Relaxed surfaces of ThRhSi3 (I4mm)

Miller indices refer to the conventional cell with roughly a = 4.2 Å, c = 9.8 Å. A slab's termination, or an adsorbate's site, needn't be the most stable one. Unless it was free, the lattice is the bulk crystal's, which may come from another functional.

A (100) slab (4 Rh, 12 Si and 4 Th atoms), relaxed in RPBE:
20
Lattice="4.2983 0 0 0 9.7274 0 0 0 22.0674" pbc="T T F"
Si 0 5.88 7.793
Si 2.149 7.248 7.755
Si 2.149 2.264 7.858
Rh 0 3.41 7.909
Th 0 9.62 8.046
Si 0 2.273 9.903
Th 2.149 4.846 9.899
Si 2.149 0.84 9.954
Si 0 7.123 10.021
Rh 2.149 8.189 10.06
Si 2.149 2.259 12.046
Rh 0 3.325 12.008
Si 0 5.704 12.114
Si 2.149 7.136 12.164
Th 0 9.71 12.169
Th 2.149 4.756 14.021
Si 0 7.128 14.209
Rh 2.149 8.273 14.158
Si 2.149 1.016 14.275
Si 0 2.384 14.313

A (100) slab with H added as an adsorbate (1 H, 8 Rh, 24 Si and 8 Th atoms), relaxed in RPBE with the first 20 atoms held:
41
Lattice="8.5966 0 0 0 9.7274 0 0 0 22.0674" pbc="T T F"
Si 0 5.88 6.543
Si 4.298 5.88 6.543
Si 2.149 7.248 6.505
Si 6.447 7.248 6.505
Si 2.149 2.264 6.608
Si 6.447 2.264 6.608
Rh 0 3.41 6.659
Rh 4.298 3.41 6.659
Th 0 9.62 6.796
Th 4.298 9.62 6.796
Th 2.149 4.846 8.649
Th 6.447 4.846 8.649
Si 2.149 0.84 8.704
Si 6.447 0.84 8.704
Si 0 2.273 8.653
Si 4.298 2.273 8.653
Si 0 7.123 8.771
Si 4.298 7.123 8.771
Rh 2.149 8.189 8.81
Rh 6.447 8.189 8.81
Si 2.149 2.289 10.692
Si 6.447 2.251 10.802
Rh 0.003 3.321 10.78
Rh 4.295 3.321 10.78
Si 4.3 5.708 10.869
Si 8.595 5.708 10.869
Si 2.149 7.131 10.926
Si 6.447 7.14 10.921
Th 0.003 9.714 10.904
Th 4.296 9.714 10.904
Th 2.149 4.731 12.773
Th 6.447 4.751 12.773
Rh 2.149 8.294 12.941
Rh 6.447 8.26 12.925
Si 6.447 0.99 13.026
Si 0.001 7.118 12.969
Si 4.297 7.118 12.969
Si 2.149 1.011 13.067
Si 0.001 2.352 13.075
Si 4.297 2.352 13.075
H 2.149 9.615 14.291

A (100) slab with H added as an adsorbate (1 H, 8 Rh, 24 Si and 8 Th atoms), relaxed in RPBE with the first 20 atoms held:
41
Lattice="8.5966 0 0 0 9.7274 0 0 0 22.0674" pbc="T T F"
Si 0 5.88 6.543
Si 4.298 5.88 6.543
Si 2.149 7.248 6.505
Si 6.447 7.248 6.505
Si 2.149 2.264 6.608
Si 6.447 2.264 6.608
Rh 0 3.41 6.659
Rh 4.298 3.41 6.659
Th 0 9.62 6.796
Th 4.298 9.62 6.796
Th 2.149 4.846 8.649
Th 6.447 4.846 8.649
Si 2.149 0.84 8.704
Si 6.447 0.84 8.704
Si 0 2.273 8.653
Si 4.298 2.273 8.653
Si 0 7.123 8.771
Si 4.298 7.123 8.771
Rh 2.149 8.189 8.81
Rh 6.447 8.189 8.81
Si 2.149 2.243 10.845
Si 6.447 2.261 10.778
Rh 0.011 3.325 10.766
Rh 4.287 3.325 10.766
Si 0.004 5.7 10.846
Si 4.294 5.7 10.846
Si 2.149 7.127 10.916
Si 6.447 7.131 10.911
Th 0.004 9.702 10.91
Th 4.294 9.702 10.91
Th 6.447 4.733 12.753
Th 2.149 4.809 12.81
Si 4.372 7.125 12.93
Si 8.523 7.125 12.93
Rh 6.447 8.315 12.895
Si 6.447 1.035 13.028
Rh 2.149 8.151 12.997
Si 2.149 0.895 13.068
Si 0.057 2.355 13.052
Si 4.241 2.355 13.052
H 2.149 6.924 14.169

A (100) slab with H added as an adsorbate (1 H, 8 Rh, 24 Si and 8 Th atoms), relaxed in RPBE with the first 20 atoms held:
41
Lattice="8.5966 0 0 0 9.7274 0 0 0 22.0674" pbc="T T F"
Si 0 5.88 6.543
Si 4.298 5.88 6.543
Si 2.149 7.248 6.505
Si 6.447 7.248 6.505
Si 2.149 2.264 6.608
Si 6.447 2.264 6.608
Rh 0 3.41 6.659
Rh 4.298 3.41 6.659
Th 0 9.62 6.796
Th 4.298 9.62 6.796
Th 2.149 4.846 8.649
Th 6.447 4.846 8.649
Si 2.149 0.84 8.704
Si 6.447 0.84 8.704
Si 0 2.273 8.653
Si 4.298 2.273 8.653
Si 0 7.123 8.771
Si 4.298 7.123 8.771
Rh 2.149 8.189 8.81
Rh 6.447 8.189 8.81
Si 2.153 2.252 10.793
Si 6.444 2.252 10.793
Rh 0 3.325 10.788
Rh 4.298 3.329 10.755
Si 0 5.71 10.866
Si 4.298 5.708 10.85
Si 2.157 7.136 10.913
Si 6.439 7.136 10.913
Th 0 9.662 10.878
Th 4.298 9.715 10.911
Th 2.171 4.785 12.763
Th 6.426 4.785 12.763
Rh 2.147 8.266 12.913
Rh 6.45 8.266 12.913
Si 2.18 1.001 13.04
Si 6.416 1.001 13.04
Si 0 2.284 12.957
Si 0 7.121 12.972
Si 4.298 7.131 12.955
Si 4.298 2.415 13.073
H 0 3.444 14.076

A (100) slab with CH3 added as an adsorbate (1 C, 3 H, 8 Rh, 24 Si and 8 Th atoms), relaxed in RPBE with the first 20 atoms held:
44
Lattice="8.5966 0 0 0 9.7274 0 0 0 22.0674" pbc="T T F"
Si 0 5.88 6.543
Si 4.298 5.88 6.543
Si 2.149 7.248 6.505
Si 6.447 7.248 6.505
Si 2.149 2.264 6.608
Si 6.447 2.264 6.608
Rh 0 3.41 6.659
Rh 4.298 3.41 6.659
Th 0 9.62 6.796
Th 4.298 9.62 6.796
Th 2.149 4.846 8.649
Th 6.447 4.846 8.649
Si 2.149 0.84 8.704
Si 6.447 0.84 8.704
Si 0 2.273 8.653
Si 4.298 2.273 8.653
Si 0 7.123 8.771
Si 4.298 7.123 8.771
Rh 2.149 8.189 8.81
Rh 6.447 8.189 8.81
Si 2.149 2.297 10.676
Si 6.447 2.238 10.789
Rh 4.305 3.321 10.769
Rh 8.59 3.321 10.769
Si 4.309 5.694 10.854
Si 8.585 5.694 10.854
Si 2.149 7.108 10.896
Si 6.447 7.15 10.923
Th 0.05 9.726 10.982
Th 4.248 9.726 10.982
Th 2.149 4.729 12.753
Th 6.447 4.737 12.774
Si 4.309 7.095 12.948
Si 8.586 7.095 12.948
Rh 2.149 8.231 12.878
Rh 6.447 8.28 12.921
Si 6.447 1.037 13.039
Si 0.017 2.398 13.071
Si 4.281 2.398 13.071
Si 2.149 0.993 13.436
C 2.149 0.849 15.376
H 1.257 0.299 15.71
H 3.041 0.299 15.71
H 2.149 1.837 15.86

A (100) slab (8 Rh, 24 Si and 8 Th atoms), relaxed in RPBE with the first 20 atoms held:
40
Lattice="8.5966 0 0 0 9.7274 0 0 0 22.0674" pbc="T T F"
Si 0 5.88 6.543
Si 4.298 5.88 6.543
Si 2.149 7.248 6.505
Si 6.447 7.248 6.505
Si 2.149 2.264 6.608
Si 6.447 2.264 6.608
Rh 0 3.41 6.659
Rh 4.298 3.41 6.659
Th 0 9.62 6.796
Th 4.298 9.62 6.796
Th 2.149 4.846 8.649
Th 6.447 4.846 8.649
Si 2.149 0.84 8.704
Si 6.447 0.84 8.704
Si 0 2.273 8.653
Si 4.298 2.273 8.653
Si 0 7.123 8.771
Si 4.298 7.123 8.771
Rh 2.149 8.189 8.81
Rh 6.447 8.189 8.81
Si 2.149 2.257 10.798
Si 6.447 2.257 10.797
Rh 0 3.328 10.758
Rh 4.298 3.328 10.758
Si 0 5.704 10.859
Si 4.299 5.704 10.859
Si 2.149 7.136 10.916
Si 6.447 7.136 10.916
Th 0 9.707 10.917
Th 4.298 9.707 10.917
Th 2.149 4.751 12.766
Th 6.447 4.75 12.766
Rh 2.149 8.274 12.91
Rh 6.447 8.274 12.911
Si 2.149 1.013 13.034
Si 6.447 1.014 13.033
Si 0 7.12 12.954
Si 4.298 7.12 12.954
Si 0 2.378 13.059
Si 4.298 2.378 13.059
